Relaxed structures from a DFT study of one Xe atom in organosilicate glass (SiCOH) with one methyl group to each Si (modelled as Si22C22O33H66)

They can include metastable forms, forms that only their symmetry keeps from distorting, and reference structures, such as a clean host or a free molecule. Many lattices were held, and may come from another functional. Learned potentials proposed many of the starting structures, and made any amorphous part.

A cell of the film (22 C, 66 H, 33 O and 22 Si atoms), relaxed in r2SCAN+rVV10:
143
Lattice="11.9226 0.101 -0.072 0.0994 11.7058 -0.0318 -0.0716 -0.0326 11.9666" pbc="T T T"
O 4.594 4.739 -0.029
O 2.208 3.636 0.11
O 0.772 1.41 0.234
O 6.155 0.219 0.395
Si 4.571 0.594 0.465
O 4.413 2.196 0.498
Si 3.7 3.636 0.764
Si 10.065 10.581 0.828
O 7.012 4.575 1.053
H 2.982 8.776 1.126
O 8.453 10.624 1.089
O 10.559 0.348 1.184
H 4.556 7.968 1.187
H 3.075 7.025 1.374
Si 11.778 1.37 1.499
H 8.045 7.457 1.464
H 8.418 2.029 1.573
H 0.24 5.573 1.567
C 3.55 7.98 1.621
Si 7.279 11.612 1.614
H 10.429 8.315 1.744
H 11.934 9.236 1.652
O 11.131 2.826 1.799
O 4.066 11.669 1.801
C 10.867 9.307 1.89
C 7.85 1.476 2.327
O 9.32 4.645 2.289
Si 7.788 5.171 2.344
C 7.726 7.009 2.408
C 3.669 4.008 2.565
C 0.094 5.322 2.624
H 6.704 7.345 2.609
H 7.04 2.128 2.67
Si 10.767 4.087 2.747
H 3.31 5.022 2.764
O 6.373 10.845 2.75
H 1.374 11.384 2.781
C 0.846 0.668 3.001
H 4.689 3.948 2.963
H 1.061 5.015 3.032
H 10.769 9.56 2.952
H 3.039 3.306 3.122
H 11.699 6.331 3.075
H 1.68 1.347 3.209
H 8.519 1.293 3.176
H 8.362 7.401 3.21
Si 4.817 11.167 3.172
Si 3.626 8.296 3.44
O 7.052 4.508 3.646
O 4.069 9.851 3.711
H 0.224 0.617 3.9
H 1.209 8.572 3.874
O 4.791 7.346 4.094
H 5.098 1.697 4.159
O 10.727 3.546 4.288
C 2.037 8.033 4.348
H 1.778 6.971 4.387
C 4.651 0.76 4.504
H 3.616 0.97 4.798
Si 7.201 4.791 5.244
H 11.506 7.578 5.156
H 5.193 0.438 5.4
H 9.757 7.334 5.396
H 2.12 8.39 5.382
O 6.751 6.321 5.541
O 8.77 4.706 5.629
Si 5.391 7.202 5.602
H 6.381 9.432 5.613
Si 10.142 3.851 5.776
H 5.159 3.596 5.923
C 10.704 7.56 5.898
H 9.249 1.579 6.084
H 6.588 2.554 6.068
H 0.153 11.362 6.072
C 6.216 3.574 6.208
H 1.91 11.232 6.196
H 10.63 8.558 6.341
C 5.79 8.849 6.33
O 4.27 6.373 6.45
O 11.176 4.808 6.593
H 4.882 9.418 6.558
C 9.834 2.282 6.688
C 1.008 11.558 6.727
H 0.979 0.935 6.912
H 10.758 1.781 6.985
Si 11.003 6.307 7.216
H 6.384 8.739 7.242
H 6.287 3.816 7.273
H 3.758 1.183 7.566
H 9.265 2.495 7.6
H 2.26 4.379 7.813
H 3.88 3.694 8.042
Si 3.929 6.161 8.026
O 0.981 9.045 7.987
O 0.438 6.487 8.145
O 9.738 6.298 8.25
H 8.318 11.302 8.179
H 4.842 11.554 8.159
C 3.21 4.504 8.344
Si 0.847 10.628 8.309
C 4.228 0.775 8.467
O 2.909 7.336 8.485
H 4.99 1.489 8.8
Si 1.351 7.673 8.78
O 5.316 6.364 8.852
O 11.33 11.011 8.944
O 9.938 8.779 9.076
O 7.618 7.563 9.22
O 2.04 11.015 9.343
C 8.519 11.283 9.255
H 3.015 4.387 9.415
Si 9.217 7.344 9.379
H 5.218 9.485 9.408
H 6.001 3.692 9.495
H 8.528 0.613 9.629
Si 10.034 10.308 9.635
H 11.171 2.874 9.713
Si 2.986 0.475 9.794
H 0.197 4.268 9.758
H 7.645 10.857 9.76
Si 6.167 7.277 9.893
H 7.688 3.859 10.014
O 2.168 1.85 10.086
C 11.76 3.561 10.332
C 5.333 8.86 10.299
C 6.669 3.644 10.359
C 1.147 7.855 10.601
H 4.334 8.689 10.709
H 6.651 2.623 10.757
H 0.149 8.189 10.895
H 1.864 8.603 10.957
H 5.907 9.432 11.037
H 11.093 3.991 11.086
H 10.722 6.523 11.137
C 9.647 6.709 11.055
H 1.368 6.911 11.116
O 3.825 11.67 11.123
Si 1.223 2.561 11.206
O 6.401 6.388 11.238
O 10.264 10.197 11.239
H 9.127 5.77 11.27
Si 6.124 4.84 11.653
H 9.366 7.43 11.828

A cell of the film (22 C, 66 H, 33 O and 22 Si atoms), relaxed in r2SCAN+rVV10:
143
Lattice="11.9226 0.101 -0.072 0.0994 11.7058 -0.0318 -0.0716 -0.0326 11.9666" pbc="T T T"
O 4.592 4.744 -0.025
O 2.207 3.64 0.107
O 0.776 1.411 0.23
O 6.159 0.227 0.388
Si 4.574 0.597 0.457
O 4.412 2.199 0.493
Si 3.698 3.638 0.763
Si 10.07 10.586 0.829
O 7.011 4.583 1.055
H 2.974 8.758 1.122
O 8.457 10.63 1.08
O 10.562 0.354 1.183
H 4.562 7.975 1.181
H 3.097 7.008 1.37
Si 11.784 1.371 1.497
H 8.069 7.454 1.473
H 8.412 2.037 1.572
H 0.215 5.585 1.566
C 3.555 7.972 1.617
Si 7.282 11.615 1.608
H 11.933 9.236 1.66
O 11.143 2.828 1.805
H 10.422 8.326 1.769
O 4.068 11.666 1.79
C 10.867 9.317 1.902
C 7.85 1.478 2.326
O 9.316 4.63 2.296
Si 7.789 5.17 2.349
C 7.741 7.009 2.415
C 3.663 4.001 2.566
C 0.083 5.33 2.624
H 6.721 7.353 2.612
H 7.039 2.125 2.676
O 6.375 10.844 2.74
Si 10.768 4.085 2.753
H 3.3 5.013 2.768
H 1.38 11.378 2.772
C 0.856 0.664 2.995
H 4.683 3.944 2.965
H 1.057 5.028 3.02
H 10.776 9.583 2.961
H 3.035 3.295 3.119
H 11.688 6.335 3.082
H 1.692 1.34 3.2
H 8.524 1.294 3.171
H 8.376 7.395 3.22
Si 4.819 11.165 3.161
Si 3.632 8.291 3.435
O 7.045 4.512 3.649
O 4.072 9.848 3.7
H 0.237 0.613 3.896
H 1.214 8.564 3.874
H 5.094 1.697 4.148
O 4.797 7.344 4.091
O 10.733 3.544 4.295
C 2.045 8.03 4.347
H 1.787 6.967 4.393
C 4.652 0.758 4.494
H 3.617 0.962 4.791
Si 7.2 4.793 5.247
H 11.505 7.6 5.162
H 5.198 0.438 5.388
H 9.757 7.339 5.392
H 2.131 8.391 5.38
O 6.751 6.322 5.548
O 8.771 4.709 5.624
Si 5.39 7.203 5.602
H 6.37 9.438 5.61
Si 10.143 3.857 5.779
H 5.161 3.597 5.931
C 10.699 7.572 5.9
H 9.251 1.585 6.103
H 6.589 2.554 6.067
H 0.138 11.39 6.077
C 6.219 3.574 6.212
H 1.895 11.241 6.186
H 10.613 8.568 6.346
C 5.781 8.854 6.327
O 4.267 6.377 6.45
O 11.175 4.819 6.593
H 4.869 9.418 6.552
C 9.833 2.294 6.702
C 1.001 11.574 6.726
H 0.985 0.949 6.915
H 10.757 1.797 7.007
Si 11 6.319 7.216
H 6.373 8.748 7.241
H 6.294 3.813 7.278
H 3.752 1.188 7.554
H 9.261 2.515 7.61
H 2.262 4.383 7.817
Si 3.927 6.17 8.026
O 0.982 9.056 7.979
H 3.883 3.704 8.055
O 0.434 6.5 8.146
H 4.84 11.562 8.147
O 9.734 6.308 8.249
H 8.3 11.309 8.207
C 3.21 4.513 8.35
Si 0.845 10.638 8.305
C 4.226 0.783 8.455
O 2.907 7.347 8.483
H 4.988 1.499 8.783
Si 1.35 7.686 8.776
O 5.315 6.375 8.85
O 11.329 11.018 8.944
O 9.934 8.789 9.075
O 7.617 7.572 9.226
O 2.041 11.024 9.337
C 8.523 11.298 9.279
H 3.012 4.401 9.422
Si 9.216 7.353 9.38
H 5.22 9.498 9.412
H 6 3.696 9.499
H 8.55 0.631 9.639
Si 10.037 10.315 9.641
H 11.172 2.87 9.709
Si 2.988 0.483 9.786
H 0.191 4.268 9.754
H 7.655 10.888 9.807
Si 6.163 7.287 9.895
H 7.686 3.877 10.014
O 2.171 1.858 10.081
C 11.757 3.559 10.328
C 5.329 8.869 10.301
C 6.67 3.655 10.362
C 1.147 7.873 10.598
H 4.327 8.697 10.704
H 6.661 2.634 10.762
H 0.148 8.203 10.893
H 1.861 8.627 10.949
H 5.899 9.437 11.045
H 11.088 3.987 11.081
H 10.727 6.518 11.124
C 9.653 6.717 11.055
H 1.374 6.933 11.115
O 3.831 11.677 11.111
Si 1.223 2.564 11.202
O 6.394 6.397 11.24
O 10.278 10.195 11.244
H 9.124 5.785 11.278
Si 6.122 4.848 11.656
H 9.391 7.444 11.828

A cell of the film with one added Xe (22 C, 66 H, 33 O, 22 Si and 1 Xe atoms), relaxed in r2SCAN+rVV10:
144
Lattice="12.3945 -0.1529 0.0934 -0.1521 12.0076 0.1371 0.0972 0.1353 11.3159" pbc="T T T"
H 4.335 3.741 0.082
H 4.87 2.06 0.227
H 11.879 2.794 0.247
H 6.045 3.379 0.333
Si 0.127 5.3 0.42
H 10.96 10.777 0.514
C 5.347 11.039 0.522
Si 7.191 11.217 0.532
H 1.129 0.654 0.571
C 5.031 3.074 0.603
H 5.043 9.994 0.645
H 7.48 1.637 0.699
C 5.611 6.768 0.719
H 4.559 6.47 0.816
H 9.151 3.601 0.872
H 9.726 7.229 0.998
H 2.57 1.536 1.072
H 8.404 5.192 1.08
C 9.087 8.11 1.105
O 1.523 5.036 1.224
H 6.222 6.013 1.224
C 0.694 8.754 1.194
H 2.44 11.772 1.17
C 1.975 0.638 1.265
H 5.73 7.708 1.27
H 1.045 9.787 1.27
H 4.905 11.624 1.337
C 8.838 4.342 1.616
O 11.394 5.556 1.616
H 12.029 8.585 1.564
H 9.661 8.876 1.634
H 8.242 7.851 1.752
H 1.238 8.156 1.933
O 7.753 10.847 2.02
H 8.058 3.897 2.239
Si 4.735 3.197 2.416
Si 10.295 4.869 2.606
H 3.707 9.011 2.602
O 3.288 3.861 2.723
Si 2.117 4.963 2.723
H 9.189 1.552 2.78
Si 1.353 0.634 2.998
O 4.736 1.735 3.137
O 5.878 4.119 3.121
O 2.698 6.407 3.146
O 0.526 2.004 3.243
O 10.952 3.555 3.312
O 10.053 10.626 3.304
Si 8.522 11.203 3.395
O 0.215 11.383 3.373
C 8.657 1.01 3.568
H 7.629 1.39 3.608
C 3.83 8.929 3.687
O 0.988 4.54 3.799
O 9.954 5.968 3.754
H 11.652 8.085 3.777
H 4.816 9.333 3.937
O 2.575 0.506 4.069
Si 12.326 3.153 4.088
O 5.17 6.47 4.109
Si 3.698 7.165 4.187
H 3.069 9.562 4.157
Si 11.387 10.509 4.244
Si 6 5.115 4.395
Si 3.979 1.199 4.493
H 9.152 1.261 4.512
O 7.548 5.454 4.594
C 11.844 8.761 4.614
O 7.743 10.426 4.601
O 8.511 7.916 4.771
H 0.515 8.853 4.772
H 5.271 11.23 4.835
Si 8.872 6.339 4.907
C 5.08 0.018 5.362
O 3.629 2.476 5.444
H 11.277 8.388 5.472
Si 8.038 9.208 5.641
O 11.07 11.331 5.634
H 5.975 0.529 5.734
O 5.451 4.381 5.725
O 3.141 6.99 5.699
C 12.044 2.851 5.872
H 11.566 1.878 6.019
H 0.321 5.941 6.069
H 5.723 8.473 6.062
H 0.611 3.001 6.301
H 11.419 3.627 6.322
H 4.417 11.565 6.35
Si 4.273 3.549 6.485
C 9.469 5.961 6.607
O 9.271 9.649 6.611
C 6.563 8.834 6.662
H 8.694 0.675 6.779
H 9.588 4.882 6.753
H 10.424 6.445 6.826
O 3.088 4.583 6.885
Si 2.587 6.132 6.973
C 0.755 6.229 7.031
H 3.691 9.469 7.018
Si 10.249 10.898 6.978
H 6.235 9.712 7.228
H 0.446 7.257 7.254
H 8.748 6.317 7.354
H 6.81 8.062 7.398
C 9.414 0.298 7.514
H 10.047 1.134 7.832
H 4.995 1.586 7.776
H 0.343 5.585 7.815
H 2.132 9.74 7.823
C 5.011 2.668 7.936
C 3.207 9.61 7.988
H 6.051 2.977 8.08
O 11.331 10.383 8.073
H 6.327 5.722 8.223
O 3.237 6.768 8.317
Xe 1.717 1.038 8.351
H 3.592 10.531 8.437
H 8.695 11.957 8.524
H 4.471 2.872 8.864
Si 3.531 8.173 9.089
C 6.135 5.537 9.287
H 5.161 5.046 9.36
O 5.07 8.168 9.592
Si 11.277 9.831 9.603
H 6.9 4.843 9.651
O 0.216 9.083 9.703
O 9.951 8.909 9.77
H 0.537 3.643 10.089
O 7.634 7.764 10.07
Si 6.146 7.118 10.244
H 7.594 1.379 10.29
H 11.223 3.942 10.311
O 2.588 8.228 10.418
H 10.433 11.932 10.523
O 0.444 6.683 10.729
Si 1.016 8.21 10.818
Si 8.658 8.82 10.753
O 7.959 10.295 10.796
C 11.234 11.238 10.798
H 12.175 11.791 10.775
C 12.142 3.776 10.885
H 5.018 11.527 10.891
C 7.967 1.068 11.273
H 9.058 1.166 11.272

A cell of the film with one added Xe (22 C, 66 H, 33 O, 22 Si and 1 Xe atoms), relaxed in r2SCAN+rVV10:
144
Lattice="12.3945 -0.1529 0.0934 -0.1521 12.0076 0.1371 0.0972 0.1353 11.3159" pbc="T T T"
H 4.593 3.771 0.164
H 11.386 10.886 0.23
H 4.949 2.044 0.287
H 11.808 2.694 0.35
C 5.403 11.147 0.328
H 5.045 10.113 0.382
H 1.102 0.745 0.463
H 6.237 3.24 0.515
Si 0.085 5.197 0.499
Si 7.246 11.228 0.489
H 7.675 1.643 0.661
C 5.183 3.026 0.707
C 5.708 6.954 0.843
H 9.816 7.198 0.939
H 2.476 1.696 1.036
H 9.208 3.398 1.01
H 4.655 6.687 1.002
H 8.451 4.996 1.069
C 9.192 8.09 1.053
C 0.763 8.721 1.143
H 4.928 11.717 1.135
H 2.442 11.935 1.102
C 1.923 0.764 1.187
H 1.223 9.714 1.156
O 1.501 4.955 1.267
H 6.323 6.185 1.326
H 5.891 7.897 1.37
H 12.104 8.684 1.508
H 9.791 8.855 1.557
C 8.861 4.187 1.685
O 11.379 5.466 1.715
H 8.368 7.851 1.732
H 1.244 8.116 1.919
O 7.647 10.821 2.019
H 8.053 3.788 2.303
H 3.882 8.886 2.404
Si 4.776 3.14 2.495
H 9.217 1.519 2.748
O 3.315 3.807 2.706
Si 10.248 4.833 2.704
Si 2.146 4.909 2.746
Si 1.259 0.674 2.903
O 2.762 6.354 3.112
O 4.708 1.678 3.213
O 0.411 2.024 3.207
O 9.972 10.566 3.237
O 0.122 11.404 3.173
O 5.884 4.05 3.268
Si 8.463 11.187 3.367
C 8.674 0.993 3.539
C 3.987 8.872 3.493
H 7.666 1.42 3.605
O 10.917 3.649 3.601
H 11.568 8.032 3.556
O 9.762 6.025 3.689
H 4.986 9.253 3.733
O 1.046 4.503 3.86
H 3.246 9.564 3.909
O 2.458 0.499 3.995
Si 3.735 7.168 4.139
Si 11.366 10.455 4.083
Si 12.352 3.151 4.19
O 5.153 6.376 4.277
C 11.868 8.703 4.364
H 0.56 8.782 4.395
Si 3.833 1.19 4.514
H 9.196 1.211 4.478
Si 5.966 5.013 4.572
O 7.682 10.463 4.605
O 8.188 7.875 4.674
O 7.511 5.33 4.86
Si 8.762 6.374 4.917
H 4.961 11.142 5.067
H 11.407 8.327 5.281
O 3.414 2.5 5.397
C 4.858 0.032 5.5
O 11.12 11.207 5.523
O 3.036 7.204 5.601
Si 7.95 9.198 5.592
H 5.803 0.513 5.779
O 5.357 4.242 5.862
C 12.21 2.725 5.97
H 11.443 1.957 6.105
H 0.767 2.481 6.244
H 0.223 6.177 6.176
H 5.624 8.701 6.212
O 9.33 9.466 6.418
Si 3.998 3.573 6.475
C 9.616 6.258 6.543
H 11.946 3.597 6.577
H 10.36 7.05 6.647
H 4.191 11.735 6.552
O 2.897 4.748 6.662
H 10.124 5.297 6.66
C 6.545 8.957 6.745
H 8.791 0.396 6.806
Si 2.54 6.322 6.881
Si 10.342 10.666 6.851
C 0.729 6.525 7.083
H 0.467 7.578 7.232
H 3.735 9.754 7.256
H 8.912 6.372 7.375
H 6.77 8.138 7.437
H 6.355 9.845 7.356
C 9.525 -0.006 7.511
Xe 8.123 3.197 7.734
H 10.151 0.821 7.857
H 4.96 1.803 7.867
H 0.342 5.965 7.941
H 2.079 9.723 7.885
O 11.459 10.058 7.863
C 4.327 2.678 8.05
O 3.375 6.856 8.171
C 3.137 9.708 8.169
H 6.183 5.672 8.422
H 3.38 2.321 8.469
H 8.822 11.605 8.511
H 4.821 3.298 8.8
H 3.342 10.606 8.763
Si 3.551 8.181 9.109
C 5.984 5.582 9.495
Si 11.378 9.704 9.451
H 4.957 5.222 9.603
O 5.076 8.248 9.658
O 0.26 8.911 9.655
O 9.992 8.9 9.709
H 6.663 4.835 9.913
O 7.655 7.779 10.059
H -0.012 11.948 10.134
H 0.481 3.52 10.192
H 7.932 1.353 10.267
Si 6.149 7.211 10.339
H 10.615 11.895 10.274
H 11.171 3.836 10.399
O 2.593 7.991 10.412
C 11.469 11.241 10.472
Si 8.723 8.81 10.723
H 5.165 11.693 10.685
O 0.373 6.571 10.791
Si 1.024 8.066 10.812
O 8.043 10.29 10.791
C 12.084 3.666 10.981
C 8.176 1.034 11.286
H 9.268 1.043 11.391

A cell of the film with one added Xe (22 C, 66 H, 33 O, 22 Si and 1 Xe atoms), relaxed in r2SCAN+rVV10:
144
Lattice="12.3945 -0.1529 0.0934 -0.1521 12.0076 0.1371 0.0972 0.1353 11.3159" pbc="T T T"
H 4.463 3.76 0.165
H 4.934 2.061 0.316
H 11.153 10.893 0.32
H 12.18 2.697 0.372
H 1.18 0.648 0.478
H 6.149 3.338 0.476
Si 0.22 5.25 0.456
C 5.251 11.008 0.513
Si 7.097 11.139 0.527
H 4.912 9.972 0.616
H 7.478 1.56 0.699
C 5.115 3.067 0.705
C 5.658 6.896 0.833
H 9.253 3.346 0.942
H 8.5 4.947 0.924
H 9.797 7.212 0.871
H 2.598 1.554 1.016
H 4.6 6.66 1.007
C 9.139 8.077 1.007
C 1.987 0.669 1.218
C 0.587 8.715 1.193
H 2.458 11.79 1.203
O 1.61 5.156 1.302
H 6.259 6.103 1.292
H 0.889 9.765 1.258
H 4.83 11.594 1.338
H 5.878 7.825 1.372
H 9.711 8.859 1.517
C 8.899 4.163 1.579
O 11.42 5.44 1.599
H 11.934 8.487 1.589
H 8.335 7.79 1.691
H 1.183 8.15 1.919
O 7.648 10.753 2.015
H 8.083 3.791 2.204
Si 4.767 3.185 2.507
Si 10.276 4.843 2.591
H 3.92 8.941 2.582
H 9.184 1.482 2.674
O 3.346 3.914 2.777
Si 2.183 5.023 2.802
Si 1.276 0.724 2.915
O 0.481 2.128 3.099
O 4.664 1.715 3.202
O 0.08 11.51 3.227
O 5.936 4.032 3.263
O 2.786 6.447 3.256
O 9.967 10.558 3.256
Si 8.448 11.164 3.358
C 8.632 0.981 3.474
H 7.617 1.396 3.501
O 10.925 3.686 3.539
O 9.78 6.07 3.533
C 4.09 8.901 3.662
H 5.107 9.258 3.85
O 1.031 4.588 3.851
H 11.421 8.057 3.855
O 2.431 0.575 4.06
Si 12.365 3.202 4.128
H 3.384 9.595 4.134
Si 11.347 10.527 4.132
H 0.615 8.876 4.173
O 5.238 6.358 4.286
Si 3.834 7.182 4.264
H 9.13 1.242 4.414
Si 3.84 1.23 4.537
C 11.936 8.808 4.462
Si 6.057 4.995 4.566
O 8.23 7.884 4.641
O 7.669 10.458 4.609
O 7.609 5.314 4.805
Si 8.837 6.385 4.817
H 4.994 11.179 4.996
C 4.893 0.047 5.461
O 3.49 2.536 5.455
H 11.775 8.554 5.513
O 11.037 11.308 5.545
Si 7.96 9.185 5.582
H 5.84 0.531 5.728
O 3.218 7.162 5.763
C 12.226 2.709 5.888
O 5.486 4.231 5.875
H 11.548 1.855 5.985
H 0.368 6.083 6.045
H 0.814 2.563 6.175
H 5.645 8.624 6.235
C 9.768 6.257 6.391
H 10.557 7.01 6.433
O 9.327 9.49 6.419
H 11.854 3.527 6.512
Si 4.159 3.552 6.542
H 10.23 5.272 6.498
H 4.258 11.717 6.518
H 8.635 0.469 6.744
C 6.571 8.903 6.747
O 3.085 4.722 6.864
Si 10.247 10.759 6.864
Si 2.612 6.276 6.992
C 0.783 6.38 7.013
H 0.466 7.408 7.224
H 3.705 9.701 7.184
H 9.116 6.426 7.256
H 6.831 8.095 7.438
H 6.372 9.79 7.359
C 9.364 0.082 7.464
H 9.984 0.919 7.798
H 5.326 1.8 7.785
H 0.355 5.744 7.795
H 2.083 9.815 7.888
O 11.363 10.227 7.92
C 4.608 2.585 8.044
C 3.151 9.754 8.124
H 6.085 5.664 8.381
O 3.237 6.893 8.355
H 3.716 2.097 8.453
H 8.66 11.708 8.47
H 3.435 10.676 8.644
Xe 8.942 3.602 8.74
H 5.051 3.201 8.827
Si 3.499 8.281 9.17
C 5.84 5.581 9.447
H 4.794 5.27 9.519
Si 11.258 9.782 9.484
O 5.032 8.289 9.701
O 0.14 8.982 9.677
O 9.871 8.955 9.664
H 6.467 4.798 9.879
O 7.6 7.701 10.037
H 7.5 1.287 10.297
H 0.889 3.552 10.251
H 11.539 3.708 10.332
Si 6.073 7.185 10.325
H 10.46 11.939 10.338
H 12.224 11.837 10.392
O 2.535 8.265 10.483
C 11.3 11.276 10.569
O 0.454 6.617 10.729
Si 8.621 8.786 10.691
Si 0.952 8.169 10.827
O 7.853 10.222 10.783
H 4.935 11.527 10.889
C 12.422 3.651 10.974
H 8.999 1.035 11.206
C 7.907 0.973 11.264

A cell of the film with one added Xe (22 C, 66 H, 33 O, 22 Si and 1 Xe atoms), relaxed in r2SCAN+rVV10:
144
Lattice="12.3945 -0.1529 0.0934 -0.1521 12.0076 0.1371 0.0972 0.1353 11.3159" pbc="T T T"
H 5.259 9.991 0.213
H 11.682 10.586 0.234
C 5.546 11.05 0.203
H 4.569 3.63 0.274
H 1.108 0.775 0.437
Si 7.384 11.228 0.385
H 7.736 1.656 0.519
H 5.018 1.936 0.498
H 11.585 2.564 0.546
Si -0.057 5.052 0.569
H 6.233 3.216 0.692
C 5.825 6.615 0.763
C 5.188 2.95 0.87
H 4.79 6.265 0.875
H 2.658 0.17 1.043
H 2.324 1.917 1.026
H 9.811 7.152 0.958
C 9.218 8.068 1.037
C 0.868 8.54 1.027
H 1.405 9.494 0.986
H 5.021 11.548 1.025
H 8.448 5.014 1.12
C 1.882 0.93 1.195
H 9.096 3.375 1.234
O 1.409 4.781 1.236
H 6.471 5.927 1.316
H 5.891 7.591 1.257
H 12.224 8.599 1.393
H 9.837 8.823 1.534
H 8.373 7.878 1.706
C 8.771 4.238 1.823
O 11.33 5.406 1.842
H 1.307 7.939 1.828
O 7.781 10.876 1.93
H 3.97 8.74 2.035
H 7.912 3.944 2.43
Si 4.724 3.123 2.642
H 9.345 1.552 2.663
Si 2.054 4.828 2.719
O 3.221 3.723 2.78
Si 10.154 4.882 2.849
Si 1.145 0.803 2.877
O 2.669 6.294 2.989
O 0.108 2.035 3.131
C 3.842 8.877 3.113
O 0.189 11.402 3.115
H 2.977 9.531 3.264
O 10.028 10.605 3.273
Si 8.529 11.249 3.316
C 8.761 1.058 3.445
O 4.704 1.691 3.423
O 5.755 4.125 3.403
H 7.76 1.505 3.469
H 11.658 8.067 3.452
H 4.732 9.387 3.499
O 10.758 3.725 3.825
O 0.925 4.473 3.813
O 9.68 6.118 3.787
Si 3.582 7.257 3.941
O 2.266 0.834 4.049
Si 11.447 10.465 4.064
Si 12.228 3.148 4.219
O 5.008 6.523 4.232
C 11.877 8.696 4.316
H 9.253 1.289 4.396
H 0.54 8.73 4.485
O 7.688 10.567 4.537
Si 5.823 5.185 4.631
Si 3.718 1.226 4.652
O 7.363 5.531 4.889
O 8.265 8.028 4.855
Si 8.686 6.471 5.026
H 11.287 8.304 5.151
O 2.8 7.47 5.351
H 3.694 10.874 5.423
H 5.312 11.593 5.35
O 11.314 11.208 5.522
O 3.509 2.492 5.656
Si 7.97 9.413 5.653
C 4.276 11.772 5.652
C 12.297 2.678 5.987
O 5.203 4.514 5.973
H -0.011 6.322 6.005
H 0.869 2.37 6.121
H 11.513 1.955 6.216
O 2.635 4.943 6.167
H 5.628 8.949 6.24
Si 3.798 3.853 6.491
O 9.292 9.819 6.51
H 12.173 3.555 6.631
Si 2.328 6.495 6.576
C 9.435 6.173 6.678
H 4.255 11.909 6.737
H 9.794 5.143 6.777
C 6.536 9.236 6.782
C 0.535 6.691 6.881
H 10.271 6.848 6.88
Si 10.546 10.778 6.892
H 9.691 0.992 7.002
Xe 7.028 1.911 7.049
H 0.265 7.739 7.038
H 6.339 10.174 7.313
H 8.688 6.346 7.462
H 6.737 8.473 7.541
C 10.166 0.273 7.671
H 0.209 6.126 7.76
O 11.565 9.916 7.829
O 3.255 6.852 7.861
H 4.106 9.952 7.884
H 11.021 0.769 8.14
H 2.353 9.769 8.072
C 3.764 3.477 8.293
H 6.62 5.345 8.364
H 9.445 0.015 8.455
H 2.811 2.981 8.514
H 4.568 2.818 8.625
C 3.318 9.636 8.57
H 3.8 4.401 8.877
Si 3.57 7.884 9.079
Si 11.499 9.517 9.408
H 3.341 10.297 9.444
C 6.665 5.254 9.456
O 5.097 7.651 9.548
O 0.351 8.661 9.551
H 5.938 4.493 9.749
H 7.661 4.882 9.724
O 10.088 8.76 9.682
O 7.677 7.797 10.038
H 7.955 1.355 10.126
H 0.18 11.721 10.12
H 0.152 3.329 10.297
Si 6.341 6.885 10.274
O 2.583 7.5 10.323
H 10.815 11.666 10.413
C 11.679 11.002 10.496
H 10.871 3.694 10.63
H 5.292 11.611 10.572
Si 1.038 7.787 10.738
Si 8.803 8.772 10.681
O 8.229 10.299 10.713
O 0.216 6.38 10.803
C 8.242 1.054 11.139
C 11.823 3.513 11.14
H 9.336 1.104 11.209
